Relaxed crystal structures

GdPd3H (P4mm), relaxed in r2SCAN:
{"group": "P4mm", "cell": {"a": 4.146, "c": 4.201}, "sites": [["Gd", "1a", 0, 0, 0], ["Pd", "1b", 0.5, 0.5, 0.0023], ["Pd", "2c", 0.5, 0, 0.4982], ["H", "1b", 0.5, 0.5, 0.5722]]}

Nb3SnH (P42/mmc), relaxed in r2SCAN:
{"group": "P4_2/mmc", "cell": {"a": 5.353, "c": 5.386}, "sites": [["Sn", "2c", 0, 0.5, 0], ["Nb", "2e", 0, 0, 0.25], ["Nb", "4k", 0.2421, 0.5, 0.5], ["H", "2f", 0.5, 0.5, 0.25]]}

SrPd3H (P4mm), relaxed in r2SCAN:
{"group": "P4mm", "cell": {"a": 4.228, "c": 4.257}, "sites": [["Sr", "1a", 0, 0, 0], ["Pd", "1b", 0.5, 0.5, -0.0027], ["Pd", "2c", 0.5, 0, 0.4983], ["H", "1b", 0.5, 0.5, 0.5668]]}

SrPd3H (Pm-3m), relaxed in r2SCAN:
{"group": "Pm-3m", "cell": {"a": 4.23}, "sites": [["Sr", "1a", 0, 0, 0], ["Pd", "3c", 0, 0.5, 0.5], ["H", "1b", 0.5, 0.5, 0.5]]}

Mn3GaH (P4mm), relaxed in PBE:
{"group": "P4mm", "cell": {"a": 3.741, "c": 3.754}, "sites": [["Mn", "1a", 0, 0, 0], ["Mn", "2c", 0.5, 0, 0.4756], ["Ga", "1b", 0.5, 0.5, 0.9666], ["H", "1a", 0, 0, 0.5161]]}
